Relaxed structures from a DFT study of the ligand transfer F* + AlCl(CH3)2 → CH3* + AlFCl(CH3), which hands CH3 to a top Al atom (originally bonded to 2 O and 2 F) on amorphous Al2O3 with 7.2 F per nm²

They can include metastable forms and reference structures, such as a clean host or a free molecule. Learned potentials proposed many of the starting structures, and made any amorphous part.

A slab (Al37C2ClF8H12O53), relaxed in r2SCAN+rVV10 with the first 52 atoms held:
113
Lattice="10.3634 0 0 -0.0736 10.699 0 0 0 27.5" pbc="T T F"
H 0.559 4.656 6
H 9.607 0.713 6.199
H 5.632 10.403 6.731
O 0.467 5.129 6.829
O 9.748 10.666 6.761
H 9.216 6.821 7.071
O 5.081 10.394 7.52
H 5.85 3.325 7.611
H 1.074 0.032 7.696
O 8.667 6.339 7.703
O 9.895 2.857 7.856
O 7.309 9.059 7.923
O 7.394 1.112 8.008
O 5.21 2.731 8.013
O 2.407 3.369 8.13
Al 9.449 4.684 8.081
Al 1.776 5.05 8.104
O 2.843 6.349 8.106
Al 8.641 10.293 8.097
O 1.708 0.529 8.281
Al 1.059 2.227 8.485
Al 5.694 1.061 8.626
O 7.882 4.029 8.639
O 9.609 8.793 8.656
Al 8.473 2.212 8.85
Al 5.698 9.097 8.78
Al 8.071 7.672 8.858
O 3.776 9.044 9.201
Al 3.864 3.176 9.336
O 0.419 4.942 9.326
O 9.387 0.712 9.424
Al 3.141 7.388 9.432
O 4.031 1.361 9.509
O 6.329 7.542 9.528
Al 2.936 10.63 9.5
O 5.972 10.427 9.972
Al 6.879 4.149 10.114
O 0.801 2.328 10.245
O 5.134 4.168 10.174
Al 10.305 8.272 10.16
O 1.593 7.613 10.329
O 9.011 7.104 10.36
O 7.605 2.534 10.503
O 2.728 4.054 10.619
Al 0.226 0.58 10.739
O 4.096 6.629 10.674
Al 0.954 4.024 10.781
O 1.936 10.629 10.955
O 7.274 5.504 11.122
Al 5.875 6.843 11.183
O 9.971 9.604 11.252
Al 4.009 4.947 11.604
Al 8.878 5.882 11.705
Al 5.919 10.159 11.655
O 10.053 4.511 11.903
Al 8.112 1.866 12.076
Al 1.973 7.372 12.053
O 6.332 8.463 12.162
O 9.807 1.249 12.27
O 2.366 5.78 12.449
O 6.984 0.593 12.564
O 5.296 5.863 12.565
O 4.448 10.605 12.579
Al 2.616 10.458 12.678
O 0.288 7.582 12.801
O 2.867 8.55 13.024
Al 10.031 9.262 12.951
O 3.73 3.932 13.14
O 2.358 1.53 13.239
O 8.052 3.222 13.184
O 8.79 5.923 13.54
O 0.988 10.216 13.539
Al 0.625 1.248 13.687
Al 9.625 4.151 13.749
Al 6.937 8.571 13.856
Al 5.496 0.534 13.987
Al 2.515 4.936 14.039
O 8.608 9.222 13.969
O 5.496 2.281 14.107
Al 3.665 2.447 14.085
Al 5.301 5.88 14.277
Al -0.031 6.68 14.335
O 0.772 5.143 14.405
O 0.052 2.675 14.484
Al 6.983 3.109 14.612
O 6.585 7.098 14.686
Al 2.996 7.9 14.688
O 3.616 6.241 14.785
O 6.399 10.013 14.781
F 3.964 0.774 14.973
O 6.289 4.677 15.065
F 1.312 7.658 15.173
F 9.876 0.404 15.286
F 2.801 3.479 15.268
Al 8.083 10.589 15.255
Al 7.751 5.793 15.38
O 7.81 1.682 15.478
O 8.675 4.193 15.466
F 9.251 6.918 15.696
F 3.827 8.916 15.668
Al 9.346 2.576 15.914
F 8.179 9.583 16.7
F 9.923 2.332 17.43
Cl 7.215 6.352 17.566
H 5.307 9.284 17.833
Al 7.724 8.576 18.185
H 10.172 7.966 18.525
C 6.001 9.302 18.678
H 6.085 10.341 19.011
C 9.397 8.431 19.141
H 9.773 9.411 19.448
H 5.533 8.743 19.492
H 9.3 7.821 20.042

A slab (Al37C2ClF8H12O53), relaxed in r2SCAN+rVV10 with the first 52 atoms held:
113
Lattice="10.3634 0 0 -0.0736 10.699 0 0 0 27.5" pbc="T T F"
H 0.559 4.656 6
H 9.607 0.713 6.199
H 5.632 10.403 6.731
O 0.467 5.129 6.829
O 9.748 10.666 6.761
H 9.216 6.821 7.071
O 5.081 10.394 7.52
H 5.85 3.325 7.611
H 1.074 0.032 7.696
O 8.667 6.339 7.703
O 9.895 2.857 7.856
O 7.309 9.059 7.923
O 7.394 1.112 8.008
O 5.21 2.731 8.013
O 2.407 3.369 8.13
Al 9.449 4.684 8.081
Al 1.776 5.05 8.104
O 2.843 6.349 8.106
Al 8.641 10.293 8.097
O 1.708 0.529 8.281
Al 1.059 2.227 8.485
Al 5.694 1.061 8.626
O 7.882 4.029 8.639
O 9.609 8.793 8.656
Al 8.473 2.212 8.85
Al 5.698 9.097 8.78
Al 8.071 7.672 8.858
O 3.776 9.044 9.201
Al 3.864 3.176 9.336
O 0.419 4.942 9.326
O 9.387 0.712 9.424
Al 3.141 7.388 9.432
O 4.031 1.361 9.509
O 6.329 7.542 9.528
Al 2.936 10.63 9.5
O 5.972 10.427 9.972
Al 6.879 4.149 10.114
O 0.801 2.328 10.245
O 5.134 4.168 10.174
Al 10.305 8.272 10.16
O 1.593 7.613 10.329
O 9.011 7.104 10.36
O 7.605 2.534 10.503
O 2.728 4.054 10.619
Al 0.226 0.58 10.739
O 4.096 6.629 10.674
Al 0.954 4.024 10.781
O 1.936 10.629 10.955
O 7.274 5.504 11.122
Al 5.875 6.843 11.183
O 9.971 9.604 11.252
Al 4.009 4.947 11.604
Al 8.874 5.88 11.702
Al 5.942 10.111 11.654
O 10.058 4.51 11.9
Al 8.098 1.845 12.055
Al 1.932 7.39 12.069
O 9.812 1.276 12.23
O 6.384 8.43 12.195
O 2.339 5.8 12.448
O 6.995 0.562 12.539
O 5.293 5.88 12.575
O 4.46 10.56 12.556
Al 2.636 10.449 12.675
O 0.261 7.621 12.834
Al 10.008 9.311 12.988
O 2.419 1.564 13.122
O 8.048 3.22 13.124
O 3.719 3.973 13.142
O 2.811 8.572 13.054
Al 0.71 1.347 13.526
O 8.781 5.92 13.525
O 0.951 10.307 13.588
Al 9.606 4.14 13.734
Al 5.521 0.528 13.946
Al 6.965 8.547 13.924
O 5.486 2.284 13.978
Al 3.687 2.465 14.039
Al 2.496 4.959 14.036
O 8.632 9.266 14.083
Al 5.293 5.892 14.289
O 0.748 5.133 14.407
Al 10.29 6.674 14.351
O 0.058 2.628 14.46
Al 6.956 3.106 14.533
Al 2.95 7.915 14.722
O 3.599 6.262 14.79
O 6.601 7.065 14.778
O 6.341 9.976 14.768
F 3.961 0.805 14.923
O 6.248 4.644 15.047
F 2.783 3.456 15.239
F 1.267 7.641 15.198
O 7.692 1.647 15.365
O 8.644 4.089 15.374
Al 7.736 5.701 15.427
Al 7.978 10.541 15.463
F 9.207 6.825 15.731
F 3.715 8.953 15.725
F 9.767 0.594 15.793
Al 9.271 2.392 15.804
F 7.952 9.747 16.916
H 5.96 2.711 17.387
F 9.378 2.761 17.51
Cl 7.528 5.658 17.737
H 6.711 1.4 18.297
C 6.496 2.472 18.31
Al 8.08 3.561 18.597
H 5.787 2.648 19.125
H 9.919 4.568 20.042
C 9.037 3.95 20.23
H 9.379 3.038 20.726
H 8.413 4.493 20.944

A slab (Al37C2ClF8H12O53), relaxed in r2SCAN+rVV10 with the first 52 atoms held:
113
Lattice="10.3634 0 0 -0.0736 10.699 0 0 0 27.5" pbc="T T F"
H 0.559 4.656 6
H 9.607 0.713 6.199
H 5.632 10.403 6.731
O 0.467 5.129 6.829
O 9.748 10.666 6.761
H 9.216 6.821 7.071
O 5.081 10.394 7.52
H 5.85 3.325 7.611
H 1.074 0.032 7.696
O 8.667 6.339 7.703
O 9.895 2.857 7.856
O 7.309 9.059 7.923
O 7.394 1.112 8.008
O 5.21 2.731 8.013
O 2.407 3.369 8.13
Al 9.449 4.684 8.081
Al 1.776 5.05 8.104
O 2.843 6.349 8.106
Al 8.641 10.293 8.097
O 1.708 0.529 8.281
Al 1.059 2.227 8.485
Al 5.694 1.061 8.626
O 7.882 4.029 8.639
O 9.609 8.793 8.656
Al 8.473 2.212 8.85
Al 5.698 9.097 8.78
Al 8.071 7.672 8.858
O 3.776 9.044 9.201
Al 3.864 3.176 9.336
O 0.419 4.942 9.326
O 9.387 0.712 9.424
Al 3.141 7.388 9.432
O 4.031 1.361 9.509
O 6.329 7.542 9.528
Al 2.936 10.63 9.5
O 5.972 10.427 9.972
Al 6.879 4.149 10.114
O 0.801 2.328 10.245
O 5.134 4.168 10.174
Al 10.305 8.272 10.16
O 1.593 7.613 10.329
O 9.011 7.104 10.36
O 7.605 2.534 10.503
O 2.728 4.054 10.619
Al 0.226 0.58 10.739
O 4.096 6.629 10.674
Al 0.954 4.024 10.781
O 1.936 10.629 10.955
O 7.274 5.504 11.122
Al 5.875 6.843 11.183
O 9.971 9.604 11.252
Al 4.009 4.947 11.604
Al 8.874 5.881 11.702
Al 5.943 10.11 11.653
O 10.058 4.511 11.901
Al 8.099 1.844 12.055
Al 1.931 7.391 12.069
O 9.812 1.276 12.23
O 6.384 8.43 12.196
O 2.339 5.801 12.45
O 6.996 0.561 12.539
O 5.293 5.88 12.576
O 4.461 10.559 12.556
Al 2.637 10.449 12.675
O 0.261 7.621 12.835
Al 10.007 9.311 12.988
O 2.42 1.563 13.122
O 8.049 3.219 13.122
O 3.718 3.973 13.142
O 2.811 8.574 13.053
Al 0.712 1.347 13.525
O 8.781 5.921 13.526
O 0.95 10.306 13.589
Al 9.607 4.139 13.734
Al 5.525 0.53 13.943
Al 6.965 8.547 13.925
O 5.487 2.285 13.973
Al 3.688 2.465 14.039
Al 2.497 4.959 14.037
O 8.633 9.266 14.086
Al 5.294 5.893 14.29
O 0.749 5.133 14.408
Al 10.29 6.675 14.352
O 0.06 2.627 14.46
Al 6.956 3.106 14.53
Al 2.951 7.915 14.72
O 3.6 6.263 14.791
O 6.601 7.065 14.78
O 6.342 9.977 14.769
F 3.965 0.808 14.925
O 6.249 4.644 15.048
F 2.786 3.456 15.24
F 1.268 7.642 15.198
O 7.691 1.648 15.365
O 8.646 4.088 15.37
Al 7.74 5.7 15.425
Al 7.977 10.542 15.464
F 9.207 6.824 15.732
F 3.719 8.954 15.72
F 9.766 0.596 15.795
Al 9.27 2.393 15.803
F 7.95 9.754 16.921
H 5.968 2.68 17.384
F 9.381 2.764 17.509
Cl 7.541 5.641 17.742
H 6.724 1.377 18.3
C 6.504 2.448 18.309
Al 8.081 3.542 18.61
H 5.793 2.622 19.123
H 10.041 3.501 20.24
C 9.02 3.89 20.269
H 9.087 4.956 20.496
H 8.52 3.412 21.115

A slab (Al36CF7H9O53), relaxed in r2SCAN+rVV10 with the first 52 atoms held:
106
Lattice="10.3634 0 0 -0.0736 10.699 0 0 0 27.5" pbc="T T F"
H 0.559 4.656 6
H 9.607 0.713 6.199
H 5.632 10.403 6.731
O 0.467 5.129 6.829
O 9.748 10.666 6.761
H 9.216 6.821 7.071
O 5.081 10.394 7.52
H 5.85 3.325 7.611
H 1.074 0.032 7.696
O 8.667 6.339 7.703
O 9.895 2.857 7.856
O 7.309 9.059 7.923
O 7.394 1.112 8.008
O 5.21 2.731 8.013
O 2.407 3.369 8.13
Al 9.449 4.684 8.081
Al 1.776 5.05 8.104
O 2.843 6.349 8.106
Al 8.641 10.293 8.097
O 1.708 0.529 8.281
Al 1.059 2.227 8.485
Al 5.694 1.061 8.626
O 7.882 4.029 8.639
O 9.609 8.793 8.656
Al 8.473 2.212 8.85
Al 5.698 9.097 8.78
Al 8.071 7.672 8.858
O 3.776 9.044 9.201
Al 3.864 3.176 9.336
O 0.419 4.942 9.326
O 9.387 0.712 9.424
Al 3.141 7.388 9.432
O 4.031 1.361 9.509
O 6.329 7.542 9.528
Al 2.936 10.63 9.5
O 5.972 10.427 9.972
Al 6.879 4.149 10.114
O 0.801 2.328 10.245
O 5.134 4.168 10.174
Al 10.305 8.272 10.16
O 1.593 7.613 10.329
O 9.011 7.104 10.36
O 7.605 2.534 10.503
O 2.728 4.054 10.619
Al 0.226 0.58 10.739
O 4.096 6.629 10.674
Al 0.954 4.024 10.781
O 1.936 10.629 10.955
O 7.274 5.504 11.122
Al 5.875 6.843 11.183
O 9.971 9.604 11.252
Al 4.009 4.947 11.604
Al 5.907 10.123 11.65
Al 8.89 5.89 11.677
O 10.036 4.495 11.904
Al 1.991 7.336 12.037
Al 8.093 1.859 12.082
O 9.794 1.278 12.244
O 6.342 8.454 12.198
O 2.369 5.738 12.418
O 6.952 0.587 12.54
O 5.287 5.87 12.579
O 4.433 10.579 12.575
O 0.322 7.495 12.697
Al 2.587 10.454 12.693
Al 10.047 9.174 12.931
O 2.828 8.538 13.043
O 8.031 3.186 13.235
O 3.715 3.944 13.182
O 2.304 1.515 13.277
O 8.698 5.897 13.496
O 0.946 10.198 13.552
Al 0.529 1.22 13.699
Al 9.63 4.154 13.746
Al 5.53 0.524 13.938
Al 7.031 8.547 13.898
O 8.777 8.572 13.929
Al 2.425 4.947 14.032
O 5.474 2.272 14.103
Al 3.625 2.435 14.095
Al 5.189 5.906 14.29
Al 10.138 6.827 14.315
O 0.674 5.25 14.382
O 0.006 2.661 14.545
Al 6.92 3.127 14.639
Al 2.865 7.922 14.719
O 3.507 6.262 14.799
O 6.49 7.11 14.753
O 6.538 10.059 14.768
F 9.47 0.308 14.946
F 3.989 0.732 14.955
O 6.23 4.707 15.062
Al 7.716 5.781 15.08
F 1.152 7.742 15.172
F 2.713 3.475 15.262
O 8.643 4.275 15.446
O 7.689 1.9 15.74
F 3.686 8.907 15.74
Al 7.915 0.115 15.796
F 9.06 6.771 15.794
Al 9.293 2.727 15.978
H 8.454 8.902 17.348
F 9.98 2.378 17.426
C 8.086 9.923 17.482
H 7.152 9.858 18.046
H 8.813 10.449 18.106
